Relaxed surfaces of Th2CrN4 (I4/mmm)

Miller indices refer to the conventional cell with roughly a = 3.8 Å, c = 12.5 Å. A slab's termination, or an adsorbate's site, needn't be the most stable one. Unless it was free, the lattice is the bulk crystal's, which may come from another functional.

A (114) slab (12 Cr, 48 N and 24 Th atoms), relaxed in r2SCAN with the first 36 atoms held:
84
Lattice="8.7535 0 0 -3.4983 10.1893 0 0 0 27.8901" pbc="T T F"
Th 0.694 3.165 11.774
Th -1.055 8.259 11.774
N 4.115 0.028 11.9
N 3.241 2.576 11.9
N 2.366 5.123 11.9
N 1.492 7.67 11.9
Th 5.787 1.987 12.026
Th 4.038 7.081 12.026
N 5.206 4.635 12.292
N 3.457 9.73 12.292
Cr 2.838 1.053 12.923
Cr 1.089 6.148 12.923
N 7.474 2.565 13.553
N 5.725 7.66 13.553
Th 8.642 0.119 13.819
Th 6.893 5.214 13.819
N 1.56 2.078 13.945
N 0.686 4.625 13.945
N -0.189 7.172 13.945
N -1.063 9.719 13.945
Th 3.232 4.036 14.071
Th 1.483 9.131 14.071
N 4.4 1.59 14.337
N 2.651 6.684 14.337
Cr 0.283 3.102 14.968
Cr -1.466 8.197 14.968
N 4.919 4.615 15.598
N 3.17 9.709 15.598
Th 6.087 2.168 15.864
Th 4.338 7.263 15.864
N -0.12 1.579 15.99
N -0.994 4.127 15.99
N -1.869 6.674 15.99
N -2.744 9.221 15.99
Th 2.427 0.991 16.116
Th 0.677 6.085 16.116
N 6.982 2.409 7.5
N 5.234 7.501 7.5
Th 0.369 2.89 8.078
Th -1.379 7.982 8.077
N 1.206 0.768 8.531
N -0.542 5.86 8.53
Cr 6.24 2.092 8.971
Cr 4.491 7.186 8.971
N 5.809 0.55 9.635
N 1.863 3.584 9.61
N 4.06 5.645 9.635
N 0.113 8.677 9.61
Th 3.137 1.128 9.841
N 4.96 3.063 9.751
Th 1.388 6.222 9.841
N 3.211 8.157 9.751
Th 6.541 5.019 10.009
Th 4.793 10.114 10.008
N 7.724 2.576 10.114
N 5.976 7.67 10.113
Cr 3.599 4.106 10.761
Cr 1.85 9.201 10.761
N 1.254 0.486 11.515
N -0.495 5.581 11.515
N 1.889 3.616 16.374
N 0.14 8.711 16.374
Cr 8.272 0.057 17.128
Cr 6.523 5.152 17.128
N 4.164 1.552 17.778
N 2.415 6.647 17.778
Th 3.583 4.219 17.885
Th 1.833 9.313 17.885
Th -0.016 3.009 18.048
Th -1.765 8.104 18.048
N 6.896 1.071 18.135
N 5.147 6.166 18.135
N 1.222 0.708 18.28
N 6.094 3.601 18.257
N -0.527 5.802 18.28
N 4.345 8.696 18.257
Cr 5.638 2.066 18.919
Cr 3.889 7.161 18.919
N 1.729 3.9 19.356
N -0.02 8.995 19.356
Th 2.854 0.979 19.816
Th 1.105 6.074 19.816
N 4.899 1.767 20.394
N 3.15 6.861 20.394

A (114) slab (12 Cr, 48 N and 24 Th atoms), relaxed in r2SCAN with the first 32 atoms held:
84
Lattice="8.7535 0 0 -3.4983 10.1893 0 0 0 27.26" pbc="T T F"
N 5.206 4.635 11.27
N 3.457 9.73 11.27
Cr 2.838 1.053 11.9
Cr 1.089 6.148 11.9
N 7.474 2.565 12.53
N 5.725 7.66 12.53
Th 8.642 0.119 12.796
Th 6.893 5.214 12.796
N 1.56 2.078 12.923
N 0.686 4.625 12.923
N -0.189 7.172 12.923
N -1.063 9.719 12.923
Th 3.232 4.036 13.049
Th 1.483 9.131 13.049
N 4.4 1.59 13.315
N 2.651 6.684 13.315
Cr 0.283 3.102 13.945
Cr -1.466 8.197 13.945
N 4.919 4.615 14.575
N 3.17 9.709 14.575
Th 6.087 2.168 14.841
Th 4.338 7.263 14.841
N -0.12 1.579 14.968
N -0.994 4.127 14.968
N -1.869 6.674 14.968
N -2.744 9.221 14.968
Th 2.427 0.991 15.094
Th 0.677 6.085 15.094
N 1.846 3.639 15.36
N 0.096 8.733 15.36
Cr 8.231 0.057 15.99
Cr 6.482 5.151 15.99
Cr 6.153 2.121 8.046
Cr 4.404 7.215 8.046
N 4.776 3.09 8.447
N 3.027 8.184 8.448
N 5.723 0.527 8.558
N 3.973 5.622 8.557
N 1.75 3.798 8.718
N 0.001 8.892 8.718
Th 3.184 1.055 8.835
Th 1.434 6.15 8.835
Th 6.319 4.973 9.206
Th 4.57 10.067 9.206
N 7.398 2.61 9.354
N 5.649 7.704 9.354
Cr 3.404 4.076 9.599
Cr 1.655 9.171 9.599
N 1.193 0.521 10.366
N -0.557 5.616 10.366
N 3.274 2.539 10.704
Th 0.639 3.163 10.721
N 1.525 7.634 10.704
Th -1.11 8.257 10.721
N 4.151 0.054 10.845
N 2.402 5.149 10.845
Th 5.704 1.979 11.15
Th 3.955 7.074 11.15
N 3.929 1.485 16.699
N 2.18 6.58 16.699
Th 3.514 4.215 16.939
Th 1.765 9.31 16.939
N 6.064 3.588 17.034
N 4.315 8.683 17.034
N 6.954 1.093 17.073
N 5.205 6.188 17.072
Th -0.057 3.037 17.159
Th -1.806 8.131 17.159
N 1.032 0.477 17.613
N -0.717 5.572 17.613
N 1.858 3.301 18.334
N 0.109 8.395 18.334
Cr 5.93 2.11 18.48
Cr 4.181 7.204 18.48
Th 2.971 1.355 18.787
Th 1.222 6.45 18.787
N 4.622 3.148 19.04
Th 6.087 4.992 19.008
N 2.873 8.242 19.04
Th 4.338 10.086 19.008
N 5.386 0.607 19.068
N 3.637 5.702 19.068
N 7.327 2.617 19.308
N 5.578 7.712 19.308

A (110) slab (8 Cr, 32 N and 16 Th atoms), relaxed in r2SCAN:
56
Lattice="6.8412 0 0 -2.6003 9.9033 0 0 0 26.389" pbc="T T F"
N 1.667 3.946 8.009
N 3.86 8.928 7.964
Cr 6.665 0.204 9.142
Cr 2.468 4.889 9.16
Th 1.567 8.33 9.246
Th 2.846 1.867 9.256
Th -0.383 3.715 9.28
N 4.14 4.191 9.349
Th -1.856 7.209 9.28
N -0.431 9.351 9.326
N 4.928 0.886 9.368
N 0.089 6.119 9.405
N 0.63 1.735 10.013
N 2.865 6.542 10.058
N 1.727 4.171 10.629
N 3.97 9.053 10.605
N 3.111 1.824 11.726
N 1.313 8.463 11.718
Cr 1.174 2.723 11.811
N -0.806 3.618 11.836
Cr 3.268 7.674 11.828
Th 5.326 0.919 11.876
Th 3.839 4.499 11.913
Th 0.608 5.936 11.866
N -1.586 6.859 11.879
Th -0.859 9.469 11.893
N 0.537 1.344 13.03
N 2.71 6.277 13.067
N 1.675 3.796 13.345
N 3.705 8.8 13.317
Th 2.792 2.005 14.528
Th -0.451 3.406 14.474
Th 4.905 6.981 14.458
N -0.537 9.292 14.545
Cr 0.075 0.204 14.572
N 4.948 1.032 14.626
Cr 2.202 5.155 14.611
N 0.242 6.04 14.628
Th 1.658 8.359 14.554
N 4.183 4.27 14.653
N 0.71 1.624 15.763
N 2.847 6.568 15.765
N 3.885 9.013 16.297
N 1.718 4.16 16.376
N 3.204 1.862 17.021
N 1.166 8.521 16.987
Th 5.235 0.915 17.119
N -0.823 3.421 17.054
Th 3.924 4.374 17.111
Th 0.619 6.109 17.122
N -1.639 6.753 17.102
Th -0.802 9.596 17.1
Cr 0.902 2.632 17.225
Cr 3.46 7.363 17.232
N 0.66 1.445 18.394
N 2.706 6.384 18.38

A (101) slab (8 Cr, 32 N and 16 Th atoms, net moment 1.1 μB), relaxed in r2SCAN:
56
Lattice="3.7558 0 0 0 13.1568 0 0 0 30.3849" pbc="T T F"
N 1.878 1.11 7.673
Cr 0 0.815 7.97
N 0 12.375 8.855
N 1.878 5.566 9.004
Th 1.878 3.399 9.289
Th 0 10.033 9.347
N 1.878 8.638 9.367
N 0 1.854 9.5
Th 0 6.516 10.004
Th 1.878 0.018 10.309
N 0 4.293 10.933
N 1.878 10.962 11.014
N 0 8.859 11.432
N 1.878 2.26 11.504
Cr 1.878 8.839 11.487
Cr 0 2.299 11.55
N 1.878 6.808 12.09
N 0 0.204 12.157
Th 1.878 4.58 12.803
Th 0 11.113 12.894
N 0 2.811 13.356
N 1.878 9.325 13.357
Th 0 7.71 13.805
Th 1.878 1.172 13.886
N 0 5.469 14.484
N 1.878 12.057 14.531
N 1.878 3.421 15.191
Cr 0 3.464 15.165
Cr 1.878 9.912 15.22
N 0 9.955 15.194
N 0 1.32 15.854
N 1.878 7.908 15.901
Th 0 12.204 16.499
Th 1.878 5.667 16.58
N 0 4.051 17.028
N 1.878 10.565 17.029
Th 1.878 2.264 17.491
Th 0 8.797 17.581
N 1.878 0.016 18.228
N 0 6.569 18.295
Cr 1.878 11.078 18.835
Cr 0 4.537 18.897
N 0 11.116 18.881
N 1.878 4.517 18.953
N 0 2.414 19.371
N 1.878 9.083 19.452
Th 0 0.201 20.076
Th 1.878 6.86 20.38
N 1.878 11.522 20.885
Th 1.878 3.343 21.038
N 0 4.739 21.018
Th 0 9.978 21.096
N 0 7.811 21.381
N 1.878 1.001 21.53
Cr 1.878 12.562 22.415
N 0 12.266 22.712

A (103) slab (8 Cr, 32 N and 16 Th atoms), relaxed in r2SCAN:
56
Lattice="7.5116 0 0 -1.8779 8.5497 0 0 0 26.9806" pbc="T T F"
N 5.816 7.165 7.926
N 3.766 1.269 8.358
N 0.002 1.403 8.408
N 0.421 5.735 8.7
Th 1.844 0.079 8.911
Th 5.689 0.136 8.878
N 3.631 5.925 9
Cr 5.438 6.146 9.159
Cr 1.891 5.97 9.467
Th 3.764 3.168 9.601
Th 0.035 3.281 9.559
N 5.668 4.533 10.362
N 1.892 4.583 10.599
N 1.905 1.702 10.677
N 5.61 1.667 10.684
N 1.786 7.399 10.719
N 5.669 7.371 10.72
Th -0.059 5.895 11.879
Th 3.786 5.888 11.914
Cr 5.642 3.269 12.032
N 0.003 3.339 12.075
Cr 1.882 3.291 12.118
N 3.767 3.355 12.065
Th -0.009 0.716 12.289
Th 3.745 0.691 12.296
N 3.732 7.657 13.417
N 1.881 1.985 13.496
N 5.631 2.039 13.487
N 5.635 5.005 13.455
N 0.004 7.567 13.525
N 1.895 4.911 13.565
Th 0.009 3.309 14.693
Th 3.766 3.33 14.684
N -0.003 0.675 14.899
N 3.745 0.672 14.922
Cr 5.629 0.733 14.866
Cr 1.868 0.754 14.95
Th 1.849 6.685 15.063
Th 5.693 6.677 15.103
N 5.614 2.318 16.306
N 1.893 2.353 16.299
N -0.037 5.2 16.262
N 3.849 5.173 16.26
N 3.741 7.99 16.382
N -0.034 8.037 16.618
Th -0.036 0.743 17.422
Th 3.747 0.851 17.381
Cr 3.742 6.601 17.514
Cr 0.197 6.425 17.821
N 2.003 6.648 17.982
Th 1.821 3.885 18.104
Th 5.668 3.943 18.07
N 5.21 6.837 18.284
N -0.002 2.618 18.578
N 3.745 2.752 18.621
N -0.183 5.408 19.054
